Relaxed structures: Fm-3m Al(100) on Pm-3m PbTiO3(100)

2 cells of Al(100) on 1 of PbTiO3(100), with [010] along [010]; the film is strained by −1.2% and −1.2% in the plane and +1.5% along its normal. The learned potential PET-MAD placed the film on the substrate, for up to three pairs of terminations. DFT then relaxed up to 6 Å on each side of the interface, with the rest of the substrate held and the rest of the film rigid, and the same atoms of each slab alone.

The interface (Al12O15Pb5Ti5), relaxed in r2SCAN+rVV10:
37
Lattice="3.9296 0 0 0 3.9296 0 0 0 43.2" pbc="T T F"
Pb 0.438 0.048 6.702
O 1.829 1.958 6.687
O 3.89 1.934 8.608
Ti 2.093 1.986 8.561
O 1.842 3.921 8.57
Pb 0.21 0.032 10.616
O 1.879 1.951 10.584
O 1.965 0 12.544
O 0 1.965 12.544
Ti 1.965 1.965 12.544
Pb 0 0 14.509
O 1.965 1.965 14.509
O 1.965 0 16.474
O 0 1.965 16.474
Ti 1.965 1.965 16.474
Pb 0 0 18.439
O 1.965 1.965 18.439
Ti 1.966 1.965 20.385
O 3.927 1.957 20.452
O 1.958 3.926 20.452
Pb 0.012 0.009 22.266
O 1.959 1.958 22.399
Ti 1.964 1.96 24.294
O 3.929 1.959 24.476
O 1.963 3.926 24.478
Al 3.928 1.959 26.371
Al 1.964 3.923 26.372
Al 0 3.923 28.371
Al 1.964 1.958 28.491
Al 0 1.958 30.518
Al 1.965 3.922 30.518
Al 1.964 1.957 32.594
Al 0 3.922 32.594
Al 3.929 1.956 34.628
Al 1.964 3.921 34.628
Al 1.966 1.955 36.675
Al 0.001 3.92 36.675

The strained slab of Fm-3m Al(100) alone (Al12), relaxed in r2SCAN+rVV10:
12
Lattice="3.9296 0 0 0 3.9296 0 0 0 24" pbc="T T F"
Al 0.005 1.956 6.888
Al 1.97 3.921 6.888
Al 1.97 1.956 8.922
Al 0.005 3.921 8.922
Al 0.005 1.956 10.95
Al 1.969 3.921 10.95
Al 1.969 1.956 13.017
Al 0.004 3.921 13.017
Al 0.004 1.956 15.05
Al 1.968 3.92 15.05
Al 1.97 1.954 17.098
Al 0.005 3.919 17.098

The interface (Al12O15Pb5Ti5), relaxed in r2SCAN+rVV10:
37
Lattice="3.9296 0 0 0 3.9296 0 0 0 44.8" pbc="T T F"
O 2.028 0.051 7.182
O 0.057 2.022 7.178
Ti 1.885 1.895 7.322
Pb 3.807 3.829 9.014
O 2.018 2.011 9.147
O 2.021 0.035 11.147
O 0.043 2.012 11.145
Ti 1.895 1.903 11.167
Pb 0 0 13.088
O 1.965 1.965 13.088
O 1.965 0 15.052
O 0 1.965 15.052
Ti 1.965 1.965 15.052
Pb 0 0 17.017
O 1.965 1.965 17.017
O 1.965 0 18.982
O 0 1.965 18.982
Ti 1.965 1.965 18.982
Pb 0.027 3.91 20.891
O 1.953 1.974 20.969
O 1.955 0.007 22.931
Ti 1.98 1.95 22.881
O 3.921 1.972 22.932
Pb 0.018 3.911 24.732
O 1.948 1.979 25.015
Al 1.959 1.97 26.822
Al 3.921 0.008 27.699
Al 1.956 0.006 29.537
Al 3.922 1.972 29.537
Al 3.921 0.007 31.624
Al 1.955 1.973 31.551
Al 1.955 0.008 33.642
Al 3.919 1.973 33.642
Al 3.919 0.008 35.676
Al 1.954 1.972 35.676
Al 1.956 0.006 37.724
Al 3.921 1.971 37.724
